Relaxed structures: P-62m Pd2Si(10-10) on F-43m YNiSb(110)

4 cells of Pd2Si(10-10) on 3 of YNiSb(110), with [1-210] along [001]; the film is strained by −2.4% and −4.1% in the plane and +4.6% along its normal. The learned potential PET-MAD placed the film on the substrate, for up to three pairs of terminations. DFT then relaxed up to 6 Å on each side of the interface, with the rest of the substrate held and the rest of the film rigid, and the same atoms of each slab alone.

The interface (30 Ni, 72 Pd, 30 Sb, 36 Si and 30 Y atoms), relaxed in r2SCAN+rVV10:
198
Lattice="0 6.312 0 -13.3898 0 0 0 0 51.2" pbc="T T F"
Sb -11.158 0.065 6.549
Sb -6.695 0.065 6.549
Sb -2.231 0.065 6.549
Y -11.161 3.201 6.61
Y -6.698 3.201 6.61
Y -2.234 3.201 6.61
Ni -8.93 1.512 6.801
Ni -4.467 1.512 6.801
Ni -0.003 1.512 6.801
Sb -8.929 3.168 8.836
Sb -4.465 3.168 8.836
Sb -0.002 3.168 8.836
Ni -11.158 4.711 8.852
Ni -6.695 4.711 8.852
Ni -2.232 4.711 8.852
Y -8.926 6.306 8.859
Y -4.463 6.306 8.859
Y 0 6.306 8.859
Sb -11.158 0 11.085
Sb -6.695 0 11.085
Sb -2.232 0 11.085
Ni -8.927 1.578 11.085
Ni -4.463 1.578 11.085
Ni 0 1.578 11.085
Y -11.158 3.156 11.085
Y -6.695 3.156 11.085
Y -2.232 3.156 11.085
Y -8.927 0 13.317
Y -4.463 0 13.317
Y 0 0 13.317
Sb -8.927 3.156 13.317
Sb -4.463 3.156 13.317
Sb 0 3.156 13.317
Ni -11.158 4.734 13.317
Ni -6.695 4.734 13.317
Ni -2.232 4.734 13.317
Sb -11.158 0 15.548
Sb -6.695 0 15.548
Sb -2.232 0 15.548
Ni -8.927 1.578 15.548
Ni -4.463 1.578 15.548
Ni 0 1.578 15.548
Y -11.158 3.156 15.548
Y -6.695 3.156 15.548
Y -2.232 3.156 15.548
Y -8.927 0 17.78
Y -4.463 0 17.78
Y 0 0 17.78
Sb -8.927 3.156 17.78
Sb -4.463 3.156 17.78
Sb 0 3.156 17.78
Ni -11.158 4.734 17.78
Ni -6.695 4.734 17.78
Ni -2.232 4.734 17.78
Sb -11.158 0 20.012
Sb -6.695 0 20.012
Sb -2.232 0 20.012
Ni -8.927 1.578 20.012
Ni -4.463 1.578 20.012
Ni 0 1.578 20.012
Y -11.158 3.156 20.012
Y -6.695 3.156 20.012
Y -2.232 3.156 20.012
Sb -4.464 3.143 22.228
Sb -8.924 3.157 22.241
Sb -0.004 3.157 22.241
Ni -11.158 4.745 22.2
Y -8.896 6.304 22.22
Y -0.031 6.304 22.219
Ni -6.681 4.728 22.254
Ni -2.247 4.729 22.253
Y -4.464 6.303 22.274
Sb -11.159 0.163 24.313
Ni -8.902 1.589 24.407
Ni -0.027 1.589 24.406
Ni -4.464 1.526 24.502
Y -6.662 3.159 24.465
Y -2.267 3.159 24.464
Y -11.158 3.312 24.522
Sb -6.714 6.309 24.557
Sb -2.214 6.309 24.555
Sb -8.848 3.135 26.524
Sb -0.079 3.137 26.521
Sb -4.465 3.123 26.665
Y -13.143 6.26 26.709
Y -9.179 6.258 26.71
Y -4.463 0.016 26.864
Ni -6.691 4.644 26.927
Ni -2.24 4.641 26.93
Ni -11.162 3.963 27.603
Pd -6.349 2.312 28.513
Pd -2.59 2.309 28.516
Pd -12.848 2.073 28.827
Pd -9.485 2.072 28.827
Si -5.974 4.633 29.1
Si -2.964 4.631 29.101
Si -12.736 4.456 29.196
Si -9.594 4.457 29.198
Pd -11.166 6.235 29.184
Pd -7.788 6.158 29.269
Pd -1.151 6.155 29.267
Pd -4.471 0.438 29.609
Pd -4.472 3.151 30.576
Pd -7.804 3.359 30.65
Pd -1.138 3.36 30.651
Pd -11.166 3.159 30.784
Si -6.359 1.427 30.882
Si -2.581 1.426 30.882
Si -12.902 1.37 31.051
Si -9.428 1.37 31.051
Pd -12.787 5.381 31.43
Pd -9.544 5.382 31.43
Pd -6.042 5.389 31.414
Pd -2.901 5.389 31.413
Pd -7.798 0.671 32.928
Pd -1.144 0.671 32.927
Pd -6.146 2.858 32.9
Pd -2.796 2.857 32.899
Si -7.789 4.571 32.944
Si -1.153 4.571 32.944
Pd -11.166 0.717 32.983
Pd -12.886 2.867 32.971
Pd -9.445 2.867 32.97
Si -11.166 4.53 33.004
Si -4.471 4.538 33.022
Pd -4.471 0.727 33.11
Pd -12.839 5.358 34.535
Pd -9.492 5.358 34.535
Pd -6.145 5.358 34.535
Pd -2.797 5.358 34.535
Si -12.839 1.385 34.907
Si -9.492 1.385 34.907
Si -6.145 1.385 34.907
Si -2.797 1.385 34.907
Pd -11.166 3.235 35.233
Pd -7.818 3.235 35.233
Pd -4.471 3.235 35.233
Pd -1.123 3.235 35.233
Pd -11.166 0.08 36.528
Pd -7.818 0.08 36.528
Pd -4.471 0.08 36.528
Pd -1.123 0.08 36.528
Si -12.839 4.542 36.855
Si -9.492 4.542 36.855
Si -6.144 4.542 36.855
Si -2.797 4.542 36.855
Pd -12.84 2.203 37.227
Pd -9.492 2.203 37.227
Pd -6.145 2.203 37.227
Pd -2.797 2.203 37.227
Si -11.166 1.39 38.809
Si -7.818 1.39 38.809
Si -4.471 1.39 38.809
Si -1.123 1.39 38.809
Pd -11.166 3.824 38.809
Pd -7.819 3.824 38.809
Pd -4.471 3.824 38.809
Pd -1.124 3.824 38.809
Pd -12.84 6.008 38.808
Pd -9.492 6.008 38.808
Pd -6.145 6.008 38.808
Pd -2.797 6.008 38.808
Pd -12.84 2.188 40.395
Pd -9.492 2.188 40.395
Pd -6.145 2.188 40.395
Pd -2.797 2.188 40.395
Si -12.836 4.531 40.736
Si -9.489 4.531 40.736
Si -6.141 4.531 40.736
Si -2.794 4.531 40.736
Pd -11.165 0.05 41.05
Pd -7.818 0.05 41.05
Pd -4.47 0.05 41.05
Pd -1.123 0.05 41.05
Pd -11.166 3.236 42.37
Pd -7.819 3.236 42.37
Pd -4.471 3.236 42.37
Pd -1.124 3.236 42.37
Si -12.838 1.431 42.728
Si -9.491 1.431 42.728
Si -6.143 1.431 42.728
Si -2.796 1.431 42.728
Pd -12.839 5.369 43.036
Pd -9.492 5.369 43.036
Pd -6.144 5.369 43.036
Pd -2.797 5.369 43.036
Pd -11.164 0.791 44.374
Pd -7.817 0.791 44.374
Pd -4.47 0.791 44.374
Pd -1.122 0.791 44.374
Si -11.164 4.678 44.624
Si -7.817 4.678 44.624
Si -4.47 4.678 44.624
Si -1.122 4.678 44.624
Pd -12.84 3.027 44.692
Pd -9.492 3.027 44.692
Pd -6.145 3.027 44.692
Pd -2.797 3.027 44.692

The strained slab of P-62m Pd2Si(10-10) alone (72 Pd and 36 Si atoms), relaxed in r2SCAN+rVV10:
108
Lattice="0 6.312 0 -13.3898 0 0 0 0 30.24" pbc="T T F"
Pd -12.983 2.287 7.129
Pd -9.354 2.287 7.128
Pd -6.286 2.286 7.129
Pd -2.662 2.285 7.128
Si -12.661 4.582 7.599
Si -9.677 4.582 7.599
Si -5.967 4.581 7.6
Si -2.981 4.581 7.599
Pd -11.169 0.204 7.773
Pd -4.474 0.2 7.771
Pd -7.822 6.236 7.807
Pd -1.126 6.236 7.807
Pd -11.168 3.17 9.139
Pd -4.473 3.17 9.14
Pd -7.821 3.491 9.071
Pd -1.127 3.492 9.071
Si -12.972 1.453 9.318
Si -9.363 1.453 9.317
Si -6.277 1.453 9.318
Si -2.668 1.454 9.318
Pd -12.72 5.458 9.87
Pd -9.617 5.459 9.87
Pd -6.026 5.459 9.87
Pd -2.922 5.459 9.87
Pd -12.896 2.876 11.337
Pd -9.442 2.876 11.337
Pd -6.201 2.876 11.338
Pd -2.747 2.876 11.338
Si -7.822 4.614 11.331
Si -1.127 4.614 11.331
Pd -7.822 0.694 11.356
Pd -1.126 0.694 11.357
Si -11.169 4.518 11.432
Si -4.474 4.518 11.431
Pd -11.169 0.771 11.537
Pd -4.474 0.771 11.537
Pd -12.843 5.369 12.942
Pd -9.495 5.369 12.942
Pd -6.148 5.369 12.942
Pd -2.8 5.369 12.942
Si -12.843 1.397 13.313
Si -9.495 1.397 13.313
Si -6.148 1.397 13.313
Si -2.8 1.397 13.313
Pd -11.169 3.246 13.64
Pd -7.821 3.246 13.64
Pd -4.474 3.246 13.64
Pd -1.126 3.246 13.64
Pd -11.169 0.092 14.935
Pd -7.822 0.092 14.935
Pd -4.474 0.092 14.935
Pd -1.127 0.092 14.935
Si -12.842 4.553 15.262
Si -9.495 4.553 15.262
Si -6.148 4.553 15.262
Si -2.8 4.553 15.262
Pd -12.843 2.214 15.633
Pd -9.495 2.214 15.633
Pd -6.148 2.214 15.633
Pd -2.8 2.214 15.633
Si -11.169 1.401 17.215
Si -7.822 1.401 17.215
Si -4.474 1.401 17.215
Si -1.127 1.401 17.215
Pd -11.169 3.835 17.215
Pd -7.822 3.835 17.215
Pd -4.475 3.835 17.215
Pd -1.127 3.835 17.215
Pd -12.843 6.02 17.215
Pd -9.496 6.02 17.215
Pd -6.148 6.02 17.215
Pd -2.801 6.02 17.215
Pd -12.843 2.2 18.802
Pd -9.495 2.2 18.802
Pd -6.148 2.2 18.802
Pd -2.8 2.2 18.802
Si -12.839 4.542 19.143
Si -9.492 4.542 19.143
Si -6.145 4.542 19.143
Si -2.797 4.542 19.143
Pd -11.168 0.062 19.457
Pd -7.821 0.062 19.457
Pd -4.473 0.062 19.457
Pd -1.126 0.062 19.457
Pd -11.169 3.247 20.777
Pd -7.822 3.247 20.777
Pd -4.474 3.247 20.777
Pd -1.127 3.247 20.777
Si -12.841 1.443 21.135
Si -9.494 1.443 21.135
Si -6.146 1.443 21.135
Si -2.799 1.443 21.135
Pd -12.842 5.38 21.443
Pd -9.495 5.38 21.443
Pd -6.148 5.38 21.443
Pd -2.8 5.38 21.443
Pd -11.168 0.803 22.781
Pd -7.82 0.803 22.781
Pd -4.473 0.803 22.781
Pd -1.125 0.803 22.781
Si -11.168 4.689 23.03
Si -7.82 4.689 23.03
Si -4.473 4.689 23.03
Si -1.125 4.689 23.03
Pd -12.843 3.039 23.099
Pd -9.495 3.039 23.099
Pd -6.148 3.039 23.099
Pd -2.8 3.039 23.099

The interface (30 Ni, 72 Pd, 30 Sb, 36 Si and 30 Y atoms), relaxed in r2SCAN+rVV10:
198
Lattice="0 6.312 0 -13.3898 0 0 0 0 51.84" pbc="T T F"
Sb -11.158 0.065 6.792
Sb -6.695 0.065 6.792
Sb -2.231 0.065 6.792
Y -11.161 3.201 6.852
Y -6.698 3.201 6.852
Y -2.234 3.201 6.852
Ni -8.93 1.512 7.043
Ni -4.467 1.512 7.043
Ni -0.003 1.512 7.043
Sb -8.929 3.168 9.078
Sb -4.465 3.168 9.078
Sb -0.002 3.168 9.078
Ni -11.158 4.711 9.095
Ni -6.695 4.711 9.095
Ni -2.232 4.711 9.095
Y -8.926 6.306 9.101
Y -4.463 6.306 9.101
Y 0 6.306 9.101
Sb -11.158 0 11.328
Sb -6.695 0 11.328
Sb -2.232 0 11.328
Ni -8.927 1.578 11.328
Ni -4.463 1.578 11.328
Ni 0 1.578 11.328
Y -11.158 3.156 11.328
Y -6.695 3.156 11.328
Y -2.232 3.156 11.328
Y -8.927 0 13.559
Y -4.463 0 13.559
Y 0 0 13.559
Sb -8.927 3.156 13.559
Sb -4.463 3.156 13.559
Sb 0 3.156 13.559
Ni -11.158 4.734 13.559
Ni -6.695 4.734 13.559
Ni -2.232 4.734 13.559
Sb -11.158 0 15.791
Sb -6.695 0 15.791
Sb -2.232 0 15.791
Ni -8.927 1.578 15.791
Ni -4.463 1.578 15.791
Ni 0 1.578 15.791
Y -11.158 3.156 15.791
Y -6.695 3.156 15.791
Y -2.232 3.156 15.791
Y -8.927 0 18.022
Y -4.463 0 18.022
Y 0 0 18.022
Sb -8.927 3.156 18.022
Sb -4.463 3.156 18.022
Sb 0 3.156 18.022
Ni -11.158 4.734 18.022
Ni -6.695 4.734 18.022
Ni -2.232 4.734 18.022
Sb -11.158 0 20.254
Sb -6.695 0 20.254
Sb -2.232 0 20.254
Ni -8.927 1.578 20.254
Ni -4.463 1.578 20.254
Ni 0 1.578 20.254
Y -11.158 3.156 20.254
Y -6.695 3.156 20.254
Y -2.232 3.156 20.254
Y -8.926 0.001 22.495
Y -4.463 0.001 22.495
Sb 0 3.127 22.454
Sb -8.897 3.157 22.483
Sb -4.492 3.157 22.483
Ni -11.147 4.733 22.466
Ni -6.694 4.733 22.485
Ni -2.242 4.733 22.467
Y 0 6.279 22.477
Y -11.148 3.129 24.633
Y -2.24 3.129 24.634
Sb -6.694 0.094 24.721
Ni 0.001 1.515 24.665
Ni -8.903 1.567 24.724
Ni -4.484 1.566 24.724
Sb -11.157 6.293 24.746
Sb -2.231 6.292 24.747
Y -6.694 3.263 24.799
Sb -13.388 3.167 26.689
Sb -8.978 3.167 26.835
Sb -4.41 3.166 26.835
Ni -11.209 4.577 27.031
Ni -2.177 4.576 27.033
Y -13.388 6.298 27.047
Y -8.957 6.294 27.074
Y -4.429 6.294 27.074
Ni -6.692 4.236 27.837
Pd -6.688 1.782 29.043
Pd -13.384 2.033 29.056
Pd -9.87 2.042 29.095
Pd -3.51 2.043 29.094
Si -11.623 3.711 29.143
Si -1.756 3.711 29.145
Pd -11.501 6.07 29.36
Pd -1.881 6.07 29.361
Si -8.144 3.646 29.546
Si -5.236 3.647 29.547
Pd -8.245 5.96 29.775
Pd -5.13 5.961 29.777
Pd -13.384 4.377 30.797
Si -13.384 0.407 30.962
Pd -10.043 4.305 31.117
Pd -3.336 4.304 31.121
Si -10.077 0.443 31.194
Si -3.301 0.443 31.196
Pd -11.74 2.131 31.262
Pd -1.639 2.13 31.262
Si -6.689 0.427 31.433
Pd -8.344 2.104 31.408
Pd -5.034 2.104 31.409
Pd -6.689 4.283 31.557
Pd -11.784 5.868 32.717
Pd -1.594 5.868 32.717
Pd -8.463 5.912 32.837
Pd -4.916 5.912 32.838
Si -11.745 3.572 33.196
Si -1.632 3.572 33.195
Si -8.442 3.584 33.282
Si -4.935 3.584 33.282
Pd -13.384 1.698 33.543
Pd -6.69 1.642 33.632
Pd -10.11 1.684 33.559
Pd -3.268 1.684 33.56
Pd -13.384 4.897 34.824
Pd -10.037 4.897 34.824
Pd -6.689 4.897 34.824
Pd -3.342 4.897 34.824
Si -11.71 0.435 35.151
Si -8.363 0.435 35.151
Si -5.015 0.435 35.151
Si -1.668 0.435 35.151
Pd -11.71 2.774 35.522
Pd -8.363 2.774 35.522
Pd -5.015 2.774 35.522
Pd -1.668 2.774 35.522
Pd -13.384 1.153 37.104
Pd -10.037 1.153 37.104
Pd -6.69 1.153 37.104
Pd -3.342 1.153 37.104
Si -13.384 3.587 37.104
Si -10.037 3.587 37.104
Si -6.689 3.587 37.104
Si -3.342 3.587 37.104
Pd -11.711 5.281 37.104
Pd -8.363 5.281 37.104
Pd -5.016 5.281 37.104
Pd -1.668 5.281 37.104
Pd -11.71 2.775 38.686
Pd -8.363 2.775 38.686
Pd -5.015 2.775 38.686
Pd -1.668 2.775 38.686
Si -11.71 0.436 39.057
Si -8.363 0.436 39.057
Si -5.015 0.436 39.057
Si -1.668 0.436 39.057
Pd -13.384 4.898 39.384
Pd -10.036 4.898 39.384
Pd -6.689 4.898 39.384
Pd -3.341 4.898 39.384
Pd -13.384 1.692 40.619
Pd -10.036 1.692 40.619
Pd -6.689 1.692 40.619
Pd -3.342 1.692 40.619
Si -11.706 3.59 40.969
Si -8.358 3.59 40.969
Si -5.011 3.59 40.969
Si -1.663 3.59 40.969
Pd -11.712 5.906 41.391
Pd -8.364 5.906 41.391
Pd -5.017 5.906 41.391
Pd -1.669 5.906 41.391
Pd -11.712 2.098 42.84
Pd -8.365 2.098 42.84
Pd -5.017 2.098 42.84
Pd -1.67 2.098 42.84
Si -13.386 0.411 43.024
Si -10.038 0.411 43.024
Si -6.691 0.411 43.024
Si -3.344 0.411 43.024
Pd -13.386 4.322 43.033
Pd -10.038 4.322 43.033
Pd -6.691 4.322 43.033
Pd -3.343 4.322 43.033
Pd -11.712 6.007 44.615
Pd -8.365 6.007 44.615
Pd -5.018 6.007 44.615
Pd -1.67 6.007 44.615
Si -11.711 3.647 44.788
Si -8.364 3.647 44.788
Si -5.017 3.647 44.788
Si -1.669 3.647 44.788
Pd -13.387 2.005 45.086
Pd -10.039 2.005 45.086
Pd -6.692 2.005 45.086
Pd -3.344 2.005 45.086

The strained slab of P-62m Pd2Si(10-10) alone (72 Pd and 36 Si atoms), relaxed in r2SCAN+rVV10:
108
Lattice="0 6.312 0 -13.3898 0 0 0 0 30.24" pbc="T T F"
Pd -13.382 2.03 7.172
Pd -10.034 2.03 7.172
Pd -6.687 2.03 7.172
Pd -3.34 2.03 7.172
Si -11.708 3.671 7.407
Si -8.361 3.671 7.407
Si -5.013 3.671 7.407
Si -1.666 3.671 7.407
Pd -11.708 6.023 7.609
Pd -8.361 6.023 7.609
Pd -5.013 6.023 7.609
Pd -1.666 6.023 7.609
Pd -13.382 4.318 9.148
Pd -10.034 4.319 9.148
Pd -6.687 4.318 9.148
Pd -3.34 4.319 9.148
Si -13.382 0.432 9.19
Si -10.034 0.432 9.19
Si -6.687 0.432 9.19
Si -3.34 0.432 9.19
Pd -11.708 2.124 9.401
Pd -8.361 2.124 9.401
Pd -5.013 2.124 9.401
Pd -1.666 2.124 9.401
Pd -11.708 5.876 10.796
Pd -8.361 5.876 10.796
Pd -5.013 5.876 10.796
Pd -1.666 5.876 10.796
Si -11.707 3.574 11.275
Si -8.36 3.574 11.275
Si -5.013 3.574 11.275
Si -1.665 3.574 11.275
Pd -13.382 1.637 11.611
Pd -10.034 1.637 11.611
Pd -6.687 1.637 11.611
Pd -3.339 1.637 11.611
Pd -13.382 4.887 12.839
Pd -10.034 4.887 12.839
Pd -6.687 4.887 12.839
Pd -3.339 4.887 12.839
Si -11.708 0.425 13.165
Si -8.36 0.425 13.165
Si -5.013 0.425 13.165
Si -1.665 0.425 13.165
Pd -11.708 2.764 13.537
Pd -8.361 2.764 13.537
Pd -5.013 2.764 13.537
Pd -1.666 2.764 13.537
Pd -13.382 1.143 15.119
Pd -10.035 1.143 15.119
Pd -6.688 1.143 15.119
Pd -3.34 1.143 15.119
Si -13.382 3.578 15.119
Si -10.034 3.578 15.119
Si -6.687 3.578 15.119
Si -3.339 3.578 15.119
Pd -11.708 5.271 15.119
Pd -8.361 5.271 15.119
Pd -5.013 5.271 15.119
Pd -1.666 5.271 15.119
Pd -11.708 2.765 16.701
Pd -8.361 2.765 16.701
Pd -5.013 2.765 16.701
Pd -1.666 2.765 16.701
Si -11.708 0.426 17.072
Si -8.361 0.426 17.072
Si -5.013 0.426 17.072
Si -1.666 0.426 17.072
Pd -13.382 4.888 17.399
Pd -10.034 4.888 17.399
Pd -6.687 4.888 17.399
Pd -3.339 4.888 17.399
Pd -13.382 1.682 18.634
Pd -10.034 1.682 18.634
Pd -6.687 1.682 18.634
Pd -3.339 1.682 18.634
Si -11.703 3.58 18.984
Si -8.356 3.58 18.984
Si -5.008 3.58 18.984
Si -1.661 3.58 18.984
Pd -11.71 5.896 19.406
Pd -8.362 5.896 19.406
Pd -5.015 5.896 19.406
Pd -1.667 5.896 19.406
Pd -11.71 2.089 20.855
Pd -8.363 2.089 20.855
Pd -5.015 2.089 20.855
Pd -1.668 2.089 20.855
Si -13.384 0.402 21.039
Si -10.036 0.402 21.039
Si -6.689 0.402 21.039
Si -3.341 0.402 21.039
Pd -13.383 4.313 21.048
Pd -10.036 4.313 21.048
Pd -6.689 4.313 21.048
Pd -3.341 4.313 21.048
Pd -11.71 5.997 22.63
Pd -8.363 5.997 22.63
Pd -5.015 5.997 22.63
Pd -1.668 5.997 22.63
Si -11.709 3.637 22.802
Si -8.362 3.637 22.802
Si -5.014 3.637 22.802
Si -1.667 3.637 22.802
Pd -13.384 1.995 23.101
Pd -10.037 1.995 23.101
Pd -6.69 1.995 23.101
Pd -3.342 1.995 23.101

The interface (30 Ni, 72 Pd, 30 Sb, 36 Si and 30 Y atoms), relaxed in r2SCAN+rVV10:
198
Lattice="0 6.312 0 -13.3898 0 0 0 0 51.84" pbc="T T F"
Sb -11.158 0.065 6.705
Sb -6.695 0.065 6.705
Sb -2.231 0.065 6.705
Y -11.161 3.201 6.766
Y -6.698 3.201 6.766
Y -2.234 3.201 6.766
Ni -8.93 1.512 6.957
Ni -4.467 1.512 6.957
Ni -0.003 1.512 6.957
Sb -8.929 3.168 8.992
Sb -4.465 3.168 8.992
Sb -0.002 3.168 8.992
Ni -11.158 4.711 9.008
Ni -6.695 4.711 9.008
Ni -2.232 4.711 9.008
Y -8.926 6.306 9.015
Y -4.463 6.306 9.015
Y 0 6.306 9.015
Sb -11.158 0 11.241
Sb -6.695 0 11.241
Sb -2.232 0 11.241
Ni -8.927 1.578 11.241
Ni -4.463 1.578 11.241
Ni 0 1.578 11.241
Y -11.158 3.156 11.241
Y -6.695 3.156 11.241
Y -2.232 3.156 11.241
Y -8.927 0 13.473
Y -4.463 0 13.473
Y 0 0 13.473
Sb -8.927 3.156 13.473
Sb -4.463 3.156 13.473
Sb 0 3.156 13.473
Ni -11.158 4.734 13.473
Ni -6.695 4.734 13.473
Ni -2.232 4.734 13.473
Sb -11.158 0 15.704
Sb -6.695 0 15.704
Sb -2.232 0 15.704
Ni -8.927 1.578 15.704
Ni -4.463 1.578 15.704
Ni 0 1.578 15.704
Y -11.158 3.156 15.704
Y -6.695 3.156 15.704
Y -2.232 3.156 15.704
Y -8.927 0 17.936
Y -4.463 0 17.936
Y 0 0 17.936
Sb -8.927 3.156 17.936
Sb -4.463 3.156 17.936
Sb 0 3.156 17.936
Ni -11.158 4.734 17.936
Ni -6.695 4.734 17.936
Ni -2.232 4.734 17.936
Sb -11.158 0 20.168
Sb -6.695 0 20.168
Sb -2.232 0 20.168
Ni -8.927 1.578 20.168
Ni -4.463 1.578 20.168
Ni 0 1.578 20.168
Y -11.158 3.156 20.168
Y -6.695 3.156 20.168
Y -2.232 3.156 20.168
Y -4.462 6.294 22.31
Sb -13.384 3.155 22.428
Sb -8.93 3.155 22.428
Sb -4.462 3.162 22.399
Ni -6.709 4.725 22.366
Ni -2.215 4.725 22.366
Y -13.347 6.31 22.412
Y -8.967 6.31 22.413
Ni -11.157 4.706 22.452
Sb -6.647 0.118 24.457
Sb -2.275 0.118 24.457
Ni -4.461 1.598 24.494
Ni -8.909 1.575 24.663
Ni -0.013 1.575 24.662
Y -11.156 3.153 24.713
Y -6.692 3.278 24.708
Y -2.229 3.277 24.707
Sb -11.156 6.301 24.782
Sb -4.46 2.8 26.749
Y -4.459 5.97 26.72
Sb -8.898 2.985 26.902
Sb -0.022 2.985 26.901
Y -8.482 6.157 26.885
Y -0.438 6.157 26.884
Ni -11.156 4.765 27.014
Ni -6.498 3.865 27.816
Ni -2.42 3.863 27.818
Pd -11.154 2.179 28.292
Pd -6.206 6.147 29.131
Pd -2.708 6.147 29.13
Si -11.15 4.329 29.163
Si -4.457 4.434 29.181
Pd -4.456 1.955 29.347
Pd -12.563 6.199 29.345
Pd -9.739 6.2 29.348
Pd -7.947 2.011 29.41
Pd -0.965 2.01 29.41
Si -7.923 4.526 29.425
Si -0.99 4.526 29.424
Pd -6.115 3.69 30.81
Pd -2.797 3.691 30.81
Pd -12.663 3.665 30.856
Pd -9.639 3.664 30.857
Si -6.167 1.335 31.095
Si -2.746 1.335 31.095
Si -12.766 1.356 31.281
Si -9.532 1.356 31.283
Pd -4.456 5.887 31.446
Pd -7.854 5.819 31.536
Pd -1.058 5.822 31.533
Pd -11.151 5.805 31.753
Pd -4.455 2.742 32.841
Pd -7.82 2.78 32.826
Pd -1.092 2.778 32.825
Pd -11.151 2.705 32.926
Si -6.098 4.577 33.129
Si -2.812 4.576 33.129
Si -12.826 4.571 33.208
Si -9.477 4.571 33.208
Pd -6.137 0.605 33.482
Pd -2.775 0.604 33.482
Pd -12.867 0.609 33.581
Pd -9.435 0.609 33.581
Si -11.15 1.414 35.116
Si -7.803 1.414 35.116
Si -4.456 1.414 35.116
Si -1.108 1.414 35.116
Pd -12.824 3.107 35.116
Pd -9.477 3.107 35.116
Pd -6.13 3.107 35.116
Pd -2.782 3.107 35.116
Pd -11.151 5.292 35.117
Pd -7.804 5.292 35.117
Pd -4.456 5.292 35.117
Pd -1.109 5.292 35.117
Pd -12.824 0.602 36.699
Pd -9.477 0.602 36.699
Pd -6.129 0.602 36.699
Pd -2.782 0.602 36.699
Si -12.824 4.574 37.07
Si -9.477 4.574 37.07
Si -6.129 4.574 37.07
Si -2.782 4.574 37.07
Pd -11.15 2.725 37.396
Pd -7.803 2.725 37.396
Pd -4.455 2.725 37.396
Pd -1.108 2.725 37.396
Pd -11.15 5.879 38.691
Pd -7.803 5.879 38.691
Pd -4.456 5.879 38.691
Pd -1.108 5.879 38.691
Si -12.824 1.418 39.018
Si -9.476 1.418 39.018
Si -6.129 1.418 39.018
Si -2.782 1.418 39.018
Pd -12.824 3.757 39.39
Pd -9.477 3.757 39.39
Pd -6.129 3.757 39.39
Pd -2.782 3.757 39.39
Pd -11.151 2.11 40.933
Pd -7.804 2.11 40.933
Pd -4.456 2.11 40.933
Pd -1.109 2.11 40.933
Si -11.151 4.571 40.933
Si -7.803 4.571 40.933
Si -4.456 4.571 40.933
Si -1.108 4.571 40.933
Pd -12.824 6.261 40.976
Pd -9.477 6.261 40.976
Pd -6.129 6.261 40.976
Pd -2.782 6.261 40.976
Pd -12.825 3.731 42.475
Pd -9.477 3.731 42.475
Pd -6.13 3.731 42.475
Pd -2.783 3.731 42.475
Si -12.817 1.412 42.954
Si -9.47 1.412 42.954
Si -6.122 1.412 42.954
Si -2.775 1.412 42.954
Pd -11.15 5.85 43.218
Pd -7.802 5.85 43.218
Pd -4.455 5.85 43.218
Pd -1.107 5.85 43.218
Pd -11.151 2.9 44.544
Pd -7.803 2.9 44.544
Pd -4.456 2.9 44.544
Pd -1.108 2.9 44.544
Si -12.822 4.661 44.746
Si -9.475 4.661 44.746
Si -6.128 4.661 44.746
Si -2.78 4.661 44.746
Pd -12.827 0.675 45.174
Pd -9.479 0.675 45.174
Pd -6.132 0.675 45.174
Pd -2.784 0.675 45.174
